Relaxed surfaces of InGa3O6 (P-1)

Miller indices refer to the conventional cell with roughly a = 6.4 Å, b = 6.6 Å, c = 6.8 Å, alpha = 72.1°, beta = 61.9°, gamma = 75.9°. A slab's termination, or an adsorbate's site, needn't be the most stable one. Unless it was free, the lattice is the bulk crystal's, which may come from another functional.

A (010) slab (12 Ga, 4 In and 24 O atoms), relaxed in r2SCAN:
40
Lattice="6.2888 0 0 -3.1403 5.8925 0 0 0 24.8045" pbc="T T F"
O 1.74 1.366 7.298
O 4.601 1.374 7.29
O -1.453 4.657 7.285
O 1.508 4.654 7.256
In 0.021 0.099 7.476
Ga 3.175 0.04 7.603
Ga 1.627 3.022 8.135
Ga -1.575 3.017 8.151
O 0.032 2.946 9.073
O 3.164 3.096 9.214
O 0.051 5.848 9.51
O 0.008 0.117 9.593
Ga 1.615 0.067 10.48
Ga 4.728 0.071 10.561
In 0.043 2.921 11.195
Ga 3.164 2.975 11.216
O 1.738 1.668 11.348
O 4.613 1.705 11.366
O -1.616 4.353 11.401
O 1.682 4.358 11.482
O 3.109 3.15 13.322
O 0.119 3.155 13.403
O 0.178 5.803 13.439
O 3.054 5.84 13.456
Ga 1.627 4.533 13.589
In -1.54 4.587 13.609
Ga 3.204 1.544 14.243
Ga 0.028 1.548 14.324
O 1.635 1.498 15.211
O 4.74 1.66 15.295
O 1.627 4.411 15.59
O -1.529 4.562 15.732
Ga 0.078 4.491 16.653
Ga 3.164 4.486 16.67
Ga 4.756 1.576 17.201
In 1.622 1.516 17.328
O -0.097 0.249 17.506
O 3.331 0.242 17.515
O -0.045 2.85 17.519
O 3.284 2.854 17.549
